Relaxed structures from a DFT study of H at the coincidence interface of Mo(110) with TiN(001)

They can include metastable forms and reference structures, such as a clean host or a free molecule. Learned potentials proposed many of the starting structures, and made any amorphous part.

A periodic cell (HMo70N40Ti40), relaxed in r2SCAN with the first 32 atoms held:
151
Lattice="8.1857 0 0 1.819 10.29 0 0 0 22.2019" pbc="T T T"
N 4.09 0.006 18.455
N 6.087 2.063 18.514
N 3.911 8.24 18.514
N 8.182 0.006 18.633
Ti 6.169 0.065 18.627
Ti 4.034 2.012 18.583
Ti 6.021 4.099 18.626
Ti 3.978 6.204 18.626
Ti 5.964 8.291 18.583
Ti 3.829 10.238 18.627
N 2.019 2.012 18.674
Ti 8.172 2.114 18.725
N 4.009 4.093 18.707
N 8.087 4.115 18.713
Ti 1.993 4.153 18.685
N 1.911 6.188 18.713
N 5.989 6.21 18.707
Ti 8.005 6.15 18.685
Ti 1.826 8.189 18.725
N 7.979 8.291 18.674
Mo 4.085 3.926 20.912
Mo 5.914 6.377 20.912
Mo 2.296 1.406 21.02
Mo 7.702 8.897 21.02
Mo 7.676 1.219 21.227
Mo 5.025 1.287 21.184
Mo 6.89 3.856 21.203
Mo 3.109 6.447 21.203
Mo 4.973 9.016 21.184
Mo 2.322 9.084 21.227
Mo 1.296 3.853 21.275
Mo 8.702 6.45 21.275
Mo 4.091 0.007 1.068
Mo 3.179 2.604 1.115
Mo 5.883 2.58 1.101
Mo 5.001 5.15 1.097
Mo 4.119 7.723 1.102
Mo 6.823 7.697 1.115
Mo 1.371 0.047 1.162
Mo 0.46 2.553 1.174
Mo 2.304 5.146 1.154
Mo 7.697 5.158 1.155
Mo 9.542 7.749 1.174
Mo 8.63 10.255 1.161
Mo 2.289 1.287 3.357
Mo 4.997 1.294 3.359
Mo 7.719 1.293 3.375
Mo 1.363 3.86 3.367
Mo 4.1 3.863 3.357
Mo 6.812 3.865 3.361
Mo 3.19 6.434 3.361
Mo 5.904 6.439 3.359
Mo 8.641 6.44 3.369
Mo 2.284 9.007 3.373
Mo 5.007 9.005 3.359
Mo 7.714 9.014 3.356
Mo 1.37 0.006 5.59
Mo 4.094 0.004 5.571
Mo 6.815 0.001 5.592
Mo 0.466 2.572 5.576
Mo 3.19 2.587 5.599
Mo 5.908 2.577 5.582
Mo 5.004 5.149 5.6
Mo 7.727 5.147 5.579
Mo 2.279 5.152 5.58
Mo 4.099 7.721 5.58
Mo 6.818 7.713 5.6
Mo 9.539 7.727 5.577
Mo 2.287 1.301 7.782
Mo 5.049 1.339 7.83
Mo 7.736 1.269 7.809
Mo 1.35 3.832 7.807
Mo 4.099 3.893 7.83
Mo 6.897 3.877 7.776
Mo 3.11 6.422 7.78
Mo 5.911 6.399 7.824
Mo 8.657 6.472 7.813
Mo 4.971 8.933 7.829
Mo 2.269 9.032 7.807
Mo 7.711 9.007 7.8
H 3.459 0.428 9.063
Mo 6.409 0.146 9.966
Mo 8.376 2.442 9.997
Mo 1.639 7.873 10.005
Mo 6.287 8.238 10.036
Mo 3.587 10.132 9.982
Mo 3.738 2.101 10.075
Mo 5.74 4.027 10.083
Mo 2.2 4.521 10.094
Mo 7.801 5.789 10.095
Mo 4.269 6.275 10.078
Ti 4.088 0.005 12.036
Ti 8.18 0.005 12.1
Ti 1.988 2.084 12.142
Ti 6.09 2.06 12.123
Ti 3.909 8.243 12.124
Ti 8.002 8.22 12.132
N 2.026 0.002 12.171
N 6.148 0.013 12.168
N 4.023 2.057 12.207
N 8.144 2.077 12.188
Ti 3.993 4.144 12.216
Ti 8.097 4.115 12.199
Ti 1.899 6.191 12.198
Ti 6.006 6.17 12.21
N 1.85 8.228 12.196
N 5.972 8.252 12.201
N 1.958 4.144 12.271
N 6.036 4.099 12.255
N 3.962 6.206 12.254
N 8.039 6.161 12.272
N 4.089 0.007 14.239
Ti 2.037 0.001 14.274
Ti 6.139 0.013 14.275
N 8.181 0.006 14.283
N 1.995 2.064 14.318
Ti 4.037 2.051 14.291
N 6.09 2.061 14.282
Ti 8.141 2.064 14.299
Ti 6.038 4.109 14.346
Ti 3.958 6.196 14.348
Ti 1.854 8.239 14.301
N 3.906 8.244 14.283
N 8 8.24 14.315
Ti 5.959 8.254 14.296
Ti 1.958 4.129 14.364
N 3.998 4.122 14.359
N 8.09 4.122 14.355
N 1.907 6.182 14.356
N 5.999 6.182 14.356
Ti 8.039 6.176 14.363
N 2.039 0.008 16.443
Ti 4.088 0.007 16.442
N 6.139 0.007 16.444
N 4.043 2.061 16.449
N 5.955 8.242 16.45
Ti 8.182 0.007 16.485
Ti 1.987 2.055 16.508
Ti 6.101 2.054 16.458
N 8.14 2.059 16.484
N 1.949 4.12 16.531
Ti 3.993 4.116 16.531
N 6.048 4.123 16.498
Ti 8.099 4.111 16.511
Ti 1.898 6.192 16.512
N 3.95 6.181 16.498
Ti 6.005 6.188 16.531
N 8.048 6.184 16.53
N 1.857 8.245 16.485
Ti 8.01 8.25 16.509
Ti 3.896 8.25 16.457

A periodic cell (HMo70N40Ti40), relaxed in r2SCAN with the first 32 atoms held:
151
Lattice="8.1857 0 0 1.819 10.29 0 0 0 22.2019" pbc="T T T"
N 4.09 0.006 18.455
N 6.087 2.063 18.514
N 3.911 8.24 18.514
N 8.182 0.006 18.633
Ti 6.169 0.065 18.627
Ti 4.034 2.012 18.583
Ti 6.021 4.099 18.626
Ti 3.978 6.204 18.626
Ti 5.964 8.291 18.583
Ti 3.829 10.238 18.627
N 2.019 2.012 18.674
Ti 8.172 2.114 18.725
N 4.009 4.093 18.707
N 8.087 4.115 18.713
Ti 1.993 4.153 18.685
N 1.911 6.188 18.713
N 5.989 6.21 18.707
Ti 8.005 6.15 18.685
Ti 1.826 8.189 18.725
N 7.979 8.291 18.674
Mo 4.085 3.926 20.912
Mo 5.914 6.377 20.912
Mo 2.296 1.406 21.02
Mo 7.702 8.897 21.02
Mo 7.676 1.219 21.227
Mo 5.025 1.287 21.184
Mo 6.89 3.856 21.203
Mo 3.109 6.447 21.203
Mo 4.973 9.016 21.184
Mo 2.322 9.084 21.227
Mo 1.296 3.853 21.275
Mo 8.702 6.45 21.275
Mo 4.089 0.005 1.069
Mo 3.176 2.603 1.115
Mo 5.88 2.579 1.101
Mo 4.999 5.149 1.097
Mo 4.117 7.721 1.102
Mo 6.82 7.695 1.114
Mo 1.368 0.045 1.162
Mo 0.458 2.551 1.175
Mo 2.302 5.144 1.153
Mo 7.695 5.157 1.155
Mo 9.54 7.747 1.176
Mo 8.627 10.254 1.161
Mo 2.286 1.284 3.358
Mo 4.992 1.29 3.36
Mo 7.716 1.291 3.375
Mo 1.358 3.86 3.369
Mo 4.097 3.86 3.358
Mo 6.808 3.863 3.362
Mo 3.187 6.432 3.363
Mo 5.901 6.436 3.361
Mo 8.636 6.438 3.368
Mo 2.281 9.005 3.373
Mo 5.003 9.003 3.358
Mo 7.708 9.012 3.357
Mo 1.367 0.003 5.592
Mo 4.089 0.003 5.579
Mo 0.457 2.571 5.575
Mo 3.181 2.583 5.599
Mo 5.901 2.571 5.581
Mo 2.274 5.148 5.58
Mo 4.998 5.146 5.601
Mo 7.717 5.14 5.588
Mo 4.093 7.718 5.578
Mo 6.808 7.711 5.604
Mo 9.534 7.721 5.576
Mo 8.629 10.283 5.585
Mo 7.744 1.249 7.789
Mo 2.289 1.285 7.793
Mo 5.017 1.334 7.822
Mo 1.346 3.826 7.812
Mo 4.091 3.884 7.827
Mo 6.887 3.874 7.788
Mo 3.108 6.424 7.775
Mo 5.9 6.404 7.831
Mo 8.653 6.465 7.81
Mo 2.262 9.023 7.803
Mo 7.701 8.997 7.791
Mo 4.955 8.952 7.854
H 6.596 1.934 9.254
Mo 6.441 0.073 9.988
Mo 3.71 2.044 10.031
Mo 8.384 2.454 10.012
Mo 1.631 7.875 10.006
Mo 6.261 8.272 10.036
Mo 3.609 10.137 9.964
Mo 5.699 4.072 10.087
Mo 2.217 4.512 10.093
Mo 7.799 5.801 10.092
Mo 4.266 6.285 10.082
Ti 4.091 0.007 12.049
Ti 0.008 0.006 12.113
Ti 1.999 2.086 12.125
Ti 6.093 2.065 12.099
Ti 3.913 8.248 12.131
Ti 8.004 8.217 12.135
N 2.035 0.005 12.17
N 6.158 0.011 12.163
N 4.031 2.05 12.198
N 8.151 2.08 12.189
Ti 3.993 4.136 12.213
Ti 8.101 4.121 12.192
Ti 1.901 6.191 12.199
Ti 6.006 6.176 12.209
N 1.855 8.228 12.197
N 5.974 8.254 12.208
N 1.963 4.145 12.271
N 6.035 4.103 12.252
N 3.963 6.209 12.258
N 8.041 6.165 12.27
N 4.093 0.008 14.242
Ti 2.04 0.003 14.278
Ti 6.144 0.015 14.269
N 8.184 0.008 14.285
N 1.998 2.066 14.314
Ti 4.043 2.05 14.295
N 6.094 2.062 14.274
Ti 8.144 2.067 14.296
Ti 6.04 4.109 14.344
Ti 3.961 6.196 14.349
Ti 1.858 8.239 14.304
N 3.909 8.245 14.286
N 8.004 8.241 14.316
Ti 5.961 8.255 14.299
Ti 1.961 4.13 14.362
N 4 4.122 14.356
N 8.092 4.124 14.353
N 1.909 6.183 14.356
N 6.002 6.182 14.356
Ti 8.04 6.177 14.364
N 2.041 0.008 16.445
Ti 4.09 0.008 16.44
N 6.14 0.007 16.442
N 4.044 2.062 16.449
Ti 8.183 0.008 16.482
Ti 1.989 2.055 16.509
Ti 6.102 2.054 16.46
N 8.14 2.06 16.481
N 1.95 4.12 16.531
Ti 3.994 4.116 16.528
N 6.049 4.123 16.496
Ti 8.1 4.111 16.511
Ti 1.899 6.192 16.512
N 3.951 6.181 16.498
Ti 6.007 6.188 16.532
N 8.05 6.184 16.53
N 1.858 8.245 16.486
N 5.957 8.243 16.451
Ti 8.012 8.25 16.51
Ti 3.898 8.251 16.457

A slab (HMo70N40Ti40), relaxed in r2SCAN with the first 32 atoms held:
151
Lattice="8.1857 0 0 1.819 10.29 0 0 0 33.25" pbc="T T F"
N 4.089 0.005 12.863
N 6.086 2.062 12.922
N 3.911 8.238 12.922
N 8.182 0.005 13.041
Ti 6.168 0.064 13.035
Ti 4.034 2.011 12.991
Ti 6.02 4.098 13.034
Ti 3.977 6.202 13.034
Ti 5.963 8.289 12.991
Ti 3.829 10.236 13.035
N 2.019 2.01 13.082
Ti 8.172 2.113 13.133
N 4.009 4.092 13.115
N 8.086 4.113 13.121
Ti 1.993 4.152 13.093
Ti 8.005 6.148 13.093
N 1.911 6.187 13.121
N 5.988 6.208 13.115
Ti 1.825 8.187 13.133
N 7.979 8.29 13.082
Mo 4.084 3.924 15.32
Mo 5.913 6.376 15.32
Mo 2.296 1.404 15.428
Mo 7.701 8.896 15.428
Mo 7.676 1.217 15.636
Mo 5.024 1.285 15.592
Mo 6.889 3.854 15.612
Mo 3.108 6.446 15.612
Mo 4.973 9.015 15.592
Mo 2.321 9.083 15.636
Mo 1.295 3.851 15.683
Mo 8.702 6.449 15.683
N 2.042 0.005 6.499
N 6.136 0.005 6.499
N 4.043 2.067 6.505
N 8.138 2.067 6.509
N 1.952 4.123 6.532
N 6.045 4.124 6.524
N 3.952 6.176 6.524
N 8.045 6.177 6.532
N 1.859 8.233 6.509
N 5.954 8.233 6.505
Ti 4.089 0.005 6.67
Ti 8.182 0.005 6.69
Ti 1.997 2.068 6.703
Ti 6.091 2.07 6.686
Ti 3.998 4.125 6.713
Ti 8.091 4.125 6.714
Ti 1.906 6.175 6.714
Ti 5.999 6.175 6.712
Ti 3.906 8.23 6.686
Ti 8 8.232 6.703
Ti 2.038 0.005 8.714
N 4.089 0.005 8.677
Ti 6.14 0.006 8.714
N 8.182 0.005 8.716
N 1.997 2.065 8.735
Ti 4.042 2.066 8.722
N 6.092 2.065 8.701
Ti 8.14 2.064 8.722
Ti 1.952 4.121 8.746
Ti 6.044 4.125 8.739
N 8.092 4.122 8.747
N 1.906 6.178 8.747
Ti 3.953 6.175 8.739
Ti 8.045 6.179 8.746
Ti 1.857 8.236 8.722
N 3.905 8.235 8.701
Ti 5.955 8.234 8.722
N 8.001 8.235 8.735
N 3.998 4.122 8.751
N 6 6.178 8.752
Ti 4.089 0.005 10.83
Ti 6.102 2.06 10.843
Ti 3.895 8.24 10.843
N 2.038 0.005 10.872
N 6.14 0.005 10.872
Ti 8.182 0.005 10.861
Ti 1.989 2.057 10.879
N 4.042 2.064 10.872
N 8.141 2.062 10.905
N 1.95 4.12 10.932
Ti 3.994 4.117 10.908
N 6.047 4.125 10.903
Ti 8.098 4.114 10.885
Ti 1.9 6.187 10.885
N 3.951 6.176 10.903
Ti 6.003 6.183 10.909
N 8.047 6.18 10.932
N 1.856 8.238 10.905
N 5.956 8.236 10.872
Ti 8.008 8.243 10.879
Mo 4.089 0.005 17.677
Mo 3.177 2.6 17.727
Mo 5.88 2.58 17.712
Mo 4.999 5.15 17.71
Mo 4.119 7.721 17.711
Mo 6.821 7.701 17.727
Mo 1.367 0.045 17.779
Mo 0.46 2.552 17.79
Mo 2.304 5.143 17.767
Mo 7.694 5.157 17.767
Mo 9.538 7.749 17.789
Mo 8.631 10.257 17.779
Mo 2.295 1.283 19.979
Mo 4.995 1.296 19.979
Mo 7.708 1.291 19.986
Mo 1.358 3.857 19.975
Mo 4.103 3.86 19.972
Mo 6.818 3.866 19.973
Mo 3.181 6.435 19.973
Mo 5.897 6.441 19.971
Mo 8.642 6.444 19.976
Mo 2.292 9.012 19.985
Mo 5.004 9.008 19.976
Mo 7.704 9.02 19.976
Mo 1.355 0.011 22.207
Mo 4.091 0.004 22.246
Mo 6.823 0.002 22.208
Mo 0.46 2.581 22.204
Mo 3.177 2.586 22.209
Mo 5.886 2.558 22.212
Mo 7.722 5.139 22.184
Mo 2.281 5.16 22.184
Mo 5.001 5.152 22.195
Mo 4.115 7.745 22.208
Mo 6.824 7.717 22.207
Mo 9.536 7.724 22.197
Mo 2.283 1.272 24.442
Mo 7.691 1.314 24.433
Mo 1.339 3.86 24.425
Mo 4.115 3.854 24.435
Mo 6.82 3.883 24.397
Mo 3.176 6.423 24.381
Mo 8.661 6.44 24.405
Mo 5.895 6.452 24.435
Mo 2.305 8.985 24.423
Mo 7.718 9.029 24.445
Mo 4.987 1.315 24.478
Mo 5.005 8.988 24.465
Mo 3.037 2.55 26.515
Mo 8.609 2.596 26.534
Mo 2.338 5.083 26.543
Mo 1.377 7.677 26.515
Mo 6.982 7.709 26.525
Mo 1.171 0.111 26.576
Mo 7.635 5.222 26.57
Mo 8.839 10.179 26.579
Mo 5.348 3.994 26.795
Mo 4.583 6.266 26.757
H 7.223 3.623 27.622

A slab (HMo70N40Ti40), relaxed in r2SCAN with the first 32 atoms held:
151
Lattice="8.1857 0 0 1.819 10.29 0 0 0 33.25" pbc="T T F"
N 4.089 0.005 12.863
N 6.086 2.062 12.922
N 3.911 8.238 12.922
N 8.182 0.005 13.041
Ti 6.168 0.064 13.035
Ti 4.034 2.011 12.991
Ti 6.02 4.098 13.034
Ti 3.977 6.202 13.034
Ti 5.963 8.289 12.991
Ti 3.829 10.236 13.035
N 2.019 2.01 13.082
Ti 8.172 2.113 13.133
N 4.009 4.092 13.115
N 8.086 4.113 13.121
Ti 1.993 4.152 13.093
Ti 8.005 6.148 13.093
N 1.911 6.187 13.121
N 5.988 6.208 13.115
Ti 1.825 8.187 13.133
N 7.979 8.29 13.082
Mo 4.084 3.924 15.32
Mo 5.913 6.376 15.32
Mo 2.296 1.404 15.428
Mo 7.701 8.896 15.428
Mo 7.676 1.217 15.636
Mo 5.024 1.285 15.592
Mo 6.889 3.854 15.612
Mo 3.108 6.446 15.612
Mo 4.973 9.015 15.592
Mo 2.321 9.083 15.636
Mo 1.295 3.851 15.683
Mo 8.702 6.449 15.683
N 2.042 0.005 6.498
N 6.136 0.004 6.498
N 4.044 2.066 6.505
N 8.138 2.067 6.509
N 1.952 4.123 6.532
N 6.045 4.124 6.524
N 3.952 6.176 6.524
N 8.045 6.177 6.532
N 1.859 8.233 6.509
N 5.954 8.233 6.505
Ti 4.089 0.005 6.669
Ti 8.182 0.005 6.69
Ti 1.997 2.068 6.703
Ti 6.091 2.069 6.685
Ti 3.998 4.124 6.712
Ti 8.091 4.125 6.714
Ti 1.906 6.175 6.714
Ti 5.999 6.175 6.712
Ti 3.906 8.23 6.685
Ti 8 8.232 6.703
Ti 2.038 0.004 8.713
N 4.089 0.005 8.676
Ti 6.14 0.005 8.713
N 8.182 0.005 8.716
N 1.997 2.064 8.735
Ti 4.042 2.065 8.722
N 6.092 2.065 8.701
Ti 8.14 2.064 8.722
Ti 1.953 4.12 8.746
Ti 6.044 4.125 8.739
N 8.092 4.122 8.747
N 1.906 6.178 8.747
Ti 3.953 6.175 8.739
Ti 8.045 6.179 8.746
Ti 1.857 8.236 8.722
N 3.905 8.235 8.701
Ti 5.955 8.234 8.722
N 8.001 8.235 8.735
N 3.998 4.122 8.752
N 6 6.178 8.751
Ti 4.089 0.005 10.831
Ti 6.102 2.06 10.843
Ti 3.895 8.24 10.843
N 2.038 0.004 10.871
N 6.14 0.005 10.872
Ti 8.182 0.005 10.861
Ti 1.989 2.057 10.88
N 4.042 2.064 10.872
N 8.141 2.062 10.904
N 1.951 4.12 10.932
Ti 3.995 4.117 10.909
N 6.047 4.124 10.903
Ti 8.098 4.113 10.885
Ti 1.9 6.186 10.885
N 3.951 6.175 10.903
Ti 6.003 6.183 10.908
N 8.047 6.179 10.932
N 1.856 8.237 10.904
N 5.956 8.236 10.872
Ti 8.008 8.243 10.879
Mo 4.089 0.007 17.675
Mo 3.177 2.606 17.732
Mo 5.881 2.583 17.711
Mo 5 5.152 17.711
Mo 4.116 7.72 17.714
Mo 6.82 7.699 17.725
Mo 1.366 0.049 17.775
Mo 0.46 2.553 17.787
Mo 2.302 5.143 17.769
Mo 7.698 5.159 17.77
Mo 9.539 7.75 17.789
Mo 8.63 10.257 17.779
Mo 2.29 1.289 19.974
Mo 4.995 1.296 19.977
Mo 7.71 1.296 19.987
Mo 1.353 3.868 19.986
Mo 4.102 3.858 19.971
Mo 6.814 3.866 19.974
Mo 3.184 6.434 19.967
Mo 5.901 6.441 19.971
Mo 8.639 6.444 19.976
Mo 2.289 9.007 19.983
Mo 5 9.01 19.969
Mo 7.706 9.019 19.97
Mo 1.366 0.013 22.21
Mo 4.099 0.02 22.228
Mo 6.829 0.004 22.197
Mo 3.169 2.588 22.198
Mo 5.893 2.568 22.227
Mo 8.638 2.577 22.209
Mo 4.996 5.148 22.203
Mo 7.711 5.141 22.203
Mo 2.276 5.156 22.196
Mo 4.105 7.74 22.207
Mo 6.821 7.73 22.204
Mo 9.545 7.724 22.196
Mo 2.283 1.285 24.449
Mo 5.001 1.297 24.409
Mo 7.708 1.314 24.43
Mo 4.107 3.847 24.442
Mo 1.347 3.873 24.409
Mo 3.188 6.437 24.429
Mo 5.91 6.437 24.428
Mo 8.633 6.443 24.435
Mo 2.284 9.005 24.415
Mo 7.707 9.027 24.437
Mo 6.811 3.866 24.462
Mo 5.012 9.014 24.469
Mo 4.987 5.185 26.526
Mo 7.746 5.243 26.517
Mo 4.102 7.63 26.534
Mo 6.836 7.695 26.539
Mo 8.799 10.209 26.549
Mo 1.226 0.043 26.578
Mo 0.551 2.56 26.582
Mo 2.963 2.706 26.592
Mo 2.304 5.101 26.56
Mo 9.497 7.794 26.591
H 2.866 8.6 27.667

A slab (HMo70N40Ti40), relaxed in r2SCAN with the first 32 atoms held:
151
Lattice="8.1857 0 0 1.819 10.29 0 0 0 33.25" pbc="T T F"
N 4.089 0.005 12.863
N 6.086 2.062 12.922
N 3.911 8.238 12.922
N 8.182 0.005 13.041
Ti 6.168 0.064 13.035
Ti 4.034 2.011 12.991
Ti 6.02 4.098 13.034
Ti 3.977 6.202 13.034
Ti 5.963 8.289 12.991
Ti 3.829 10.236 13.035
N 2.019 2.01 13.082
Ti 8.172 2.113 13.133
N 4.009 4.092 13.115
N 8.086 4.113 13.121
Ti 1.993 4.152 13.093
Ti 8.005 6.148 13.093
N 1.911 6.187 13.121
N 5.988 6.208 13.115
Ti 1.825 8.187 13.133
N 7.979 8.29 13.082
Mo 4.084 3.924 15.32
Mo 5.913 6.376 15.32
Mo 2.296 1.404 15.428
Mo 7.701 8.896 15.428
Mo 7.676 1.217 15.636
Mo 5.024 1.285 15.592
Mo 6.889 3.854 15.612
Mo 3.108 6.446 15.612
Mo 4.973 9.015 15.592
Mo 2.321 9.083 15.636
Mo 1.295 3.851 15.683
Mo 8.702 6.449 15.683
N 2.042 0.005 6.498
N 6.136 0.005 6.498
N 4.043 2.067 6.505
N 8.138 2.067 6.509
N 1.952 4.123 6.532
N 6.045 4.124 6.524
N 3.952 6.176 6.524
N 8.045 6.177 6.532
N 1.859 8.233 6.509
N 5.954 8.233 6.505
Ti 4.089 0.005 6.669
Ti 8.182 0.005 6.69
Ti 1.997 2.068 6.703
Ti 6.091 2.07 6.686
Ti 3.998 4.125 6.712
Ti 8.091 4.125 6.714
Ti 1.906 6.175 6.714
Ti 5.999 6.176 6.713
Ti 3.906 8.231 6.686
Ti 8 8.232 6.703
Ti 2.038 0.005 8.713
N 4.089 0.005 8.677
Ti 6.14 0.005 8.713
N 8.182 0.005 8.716
N 1.997 2.065 8.735
Ti 4.042 2.066 8.722
N 6.092 2.065 8.701
Ti 8.14 2.064 8.722
Ti 1.952 4.121 8.746
Ti 6.044 4.125 8.739
N 8.092 4.122 8.747
N 1.906 6.178 8.747
Ti 3.953 6.175 8.739
Ti 8.045 6.179 8.746
Ti 1.857 8.236 8.722
N 3.905 8.235 8.701
Ti 5.955 8.234 8.722
N 8.001 8.235 8.735
N 3.998 4.122 8.752
N 6 6.178 8.752
Ti 4.089 0.005 10.83
Ti 6.102 2.06 10.843
Ti 3.895 8.24 10.843
N 2.038 0.005 10.872
N 6.14 0.005 10.872
Ti 8.182 0.005 10.861
Ti 1.989 2.057 10.88
N 4.042 2.064 10.872
N 8.141 2.062 10.905
N 1.951 4.12 10.932
Ti 3.995 4.117 10.909
N 6.047 4.125 10.903
Ti 8.098 4.114 10.885
Ti 1.899 6.187 10.885
N 3.951 6.176 10.903
Ti 6.003 6.183 10.908
N 8.047 6.18 10.932
N 1.856 8.238 10.904
N 5.956 8.236 10.872
Ti 8.008 8.243 10.879
Mo 4.088 0.003 17.675
Mo 3.175 2.599 17.732
Mo 5.88 2.578 17.711
Mo 4.998 5.147 17.712
Mo 4.117 7.715 17.711
Mo 6.819 7.695 17.725
Mo 1.363 0.043 17.776
Mo 0.458 2.548 17.786
Mo 2.301 5.139 17.77
Mo 7.696 5.152 17.77
Mo 9.536 7.745 17.788
Mo 8.629 10.253 17.778
Mo 2.29 1.284 19.975
Mo 4.993 1.289 19.98
Mo 7.708 1.288 19.988
Mo 4.102 3.85 19.972
Mo 1.352 3.858 19.986
Mo 6.814 3.858 19.977
Mo 3.18 6.427 19.968
Mo 5.899 6.429 19.971
Mo 8.637 6.436 19.975
Mo 2.289 9.003 19.978
Mo 4.999 9.002 19.967
Mo 7.704 9.009 19.969
Mo 1.36 0 22.207
Mo 4.098 0.007 22.228
Mo 3.164 2.577 22.203
Mo 5.89 2.554 22.233
Mo 8.633 2.566 22.214
Mo 2.275 5.138 22.189
Mo 4.992 5.133 22.206
Mo 7.707 5.126 22.206
Mo 4.103 7.726 22.2
Mo 6.814 7.721 22.198
Mo 9.536 7.709 22.197
Mo 8.646 10.283 22.198
Mo 2.284 1.273 24.444
Mo 4.994 1.277 24.407
Mo 7.708 1.287 24.447
Mo 1.34 3.872 24.422
Mo 3.18 6.428 24.419
Mo 5.912 6.42 24.445
Mo 8.651 6.438 24.397
Mo 2.285 8.996 24.401
Mo 7.705 9.012 24.441
Mo 4.104 3.842 24.455
Mo 6.811 3.855 24.471
Mo 5.001 9.005 24.459
Mo 4.066 7.647 26.51
Mo 6.819 7.675 26.5
Mo 9.528 7.722 26.549
Mo 1.243 0.009 26.576
Mo 0.574 2.529 26.581
Mo 2.977 2.69 26.581
Mo 2.27 5.099 26.565
Mo 5.011 5.181 26.55
Mo 7.705 5.163 26.578
Mo 8.839 10.129 26.585
H 6.363 4.554 27.752

A slab (HMo70N40Ti40), relaxed in r2SCAN with the first 32 atoms held:
151
Lattice="8.1857 0 0 1.819 10.29 0 0 0 33.25" pbc="T T F"
N 4.089 0.005 12.863
N 6.086 2.062 12.922
N 3.911 8.238 12.922
N 8.182 0.005 13.041
Ti 6.168 0.064 13.035
Ti 4.034 2.011 12.991
Ti 6.02 4.098 13.034
Ti 3.977 6.202 13.034
Ti 5.963 8.289 12.991
Ti 3.829 10.236 13.035
N 2.019 2.01 13.082
Ti 8.172 2.113 13.133
N 4.009 4.092 13.115
N 8.086 4.113 13.121
Ti 1.993 4.152 13.093
Ti 8.005 6.148 13.093
N 1.911 6.187 13.121
N 5.988 6.208 13.115
Ti 1.825 8.187 13.133
N 7.979 8.29 13.082
Mo 4.084 3.924 15.32
Mo 5.913 6.376 15.32
Mo 2.296 1.404 15.428
Mo 7.701 8.896 15.428
Mo 7.676 1.217 15.636
Mo 5.024 1.285 15.592
Mo 6.889 3.854 15.612
Mo 3.108 6.446 15.612
Mo 4.973 9.015 15.592
Mo 2.321 9.083 15.636
Mo 1.295 3.851 15.683
Mo 8.702 6.449 15.683
H 4.089 0.004 4.642
Ti 4.089 0.005 6.396
N 2.037 0.006 6.531
N 6.141 0.004 6.531
N 4.043 2.073 6.536
N 8.138 2.064 6.513
N 1.953 4.123 6.534
N 6.044 4.122 6.527
N 3.953 6.178 6.527
N 8.044 6.177 6.534
N 1.859 8.236 6.513
N 5.954 8.227 6.537
Ti 8.182 0.005 6.696
Ti 1.999 2.064 6.695
Ti 6.091 2.067 6.678
Ti 3.998 4.129 6.714
Ti 8.092 4.124 6.71
Ti 1.905 6.176 6.71
Ti 6 6.171 6.714
Ti 3.906 8.233 6.678
Ti 7.999 8.236 6.695
Ti 2.07 0.004 8.708
N 4.089 0.005 8.693
Ti 6.108 0.006 8.708
N 8.182 0.005 8.712
Ti 4.043 2.037 8.716
N 1.997 2.063 8.728
N 6.093 2.063 8.696
Ti 8.141 2.058 8.719
Ti 1.956 4.119 8.742
N 3.999 4.116 8.749
Ti 6.041 4.12 8.735
N 8.091 4.12 8.742
N 1.906 6.18 8.742
Ti 3.956 6.18 8.735
N 5.999 6.184 8.749
Ti 8.041 6.181 8.742
Ti 1.857 8.242 8.719
N 3.905 8.237 8.696
N 8 8.237 8.728
Ti 5.954 8.263 8.716
Ti 4.089 0.005 10.85
Ti 6.102 2.059 10.84
Ti 3.895 8.241 10.84
N 2.038 0.004 10.873
N 6.14 0.006 10.873
Ti 8.182 0.005 10.86
Ti 1.989 2.055 10.874
N 4.042 2.063 10.873
N 8.141 2.062 10.903
N 1.951 4.12 10.93
Ti 3.994 4.118 10.904
N 6.047 4.125 10.902
Ti 8.098 4.113 10.88
Ti 1.899 6.187 10.879
N 3.951 6.175 10.902
Ti 6.003 6.182 10.905
N 8.046 6.18 10.93
N 1.856 8.238 10.903
N 5.956 8.236 10.873
Ti 8.008 8.245 10.875
Mo 4.09 0.004 17.675
Mo 3.177 2.599 17.726
Mo 5.88 2.578 17.711
Mo 4.999 5.149 17.71
Mo 4.119 7.72 17.711
Mo 6.821 7.7 17.726
Mo 1.367 0.044 17.778
Mo 0.46 2.55 17.788
Mo 2.304 5.143 17.767
Mo 7.694 5.156 17.767
Mo 9.538 7.749 17.788
Mo 8.631 10.255 17.778
Mo 2.296 1.279 19.976
Mo 4.996 1.292 19.977
Mo 7.708 1.288 19.985
Mo 1.359 3.855 19.974
Mo 4.103 3.858 19.97
Mo 6.818 3.863 19.971
Mo 3.181 6.433 19.971
Mo 5.897 6.439 19.97
Mo 8.642 6.442 19.974
Mo 2.292 9.009 19.985
Mo 5.004 9.004 19.977
Mo 7.705 9.018 19.976
Mo 1.357 0.008 22.208
Mo 4.091 0.003 22.249
Mo 0.463 2.575 22.197
Mo 3.176 2.582 22.207
Mo 5.885 2.554 22.209
Mo 5 5.148 22.192
Mo 7.72 5.136 22.182
Mo 2.28 5.159 22.182
Mo 4.115 7.742 22.209
Mo 6.824 7.714 22.208
Mo 9.537 7.721 22.197
Mo 8.644 10.288 22.208
Mo 2.285 1.27 24.447
Mo 7.694 1.311 24.426
Mo 1.341 3.864 24.416
Mo 4.106 3.853 24.434
Mo 6.826 3.873 24.381
Mo 3.174 6.422 24.38
Mo 5.893 6.441 24.434
Mo 8.66 6.431 24.416
Mo 2.308 8.984 24.427
Mo 7.717 9.025 24.446
Mo 4.993 1.311 24.47
Mo 5.008 8.985 24.471
Mo 3.044 2.577 26.509
Mo 8.613 2.612 26.513
Mo 1.393 7.683 26.513
Mo 6.957 7.721 26.507
Mo 1.168 0.106 26.576
Mo 2.334 5.089 26.557
Mo 7.668 5.21 26.558
Mo 8.835 10.189 26.574
Mo 5.411 4.016 26.745
Mo 4.591 6.287 26.746
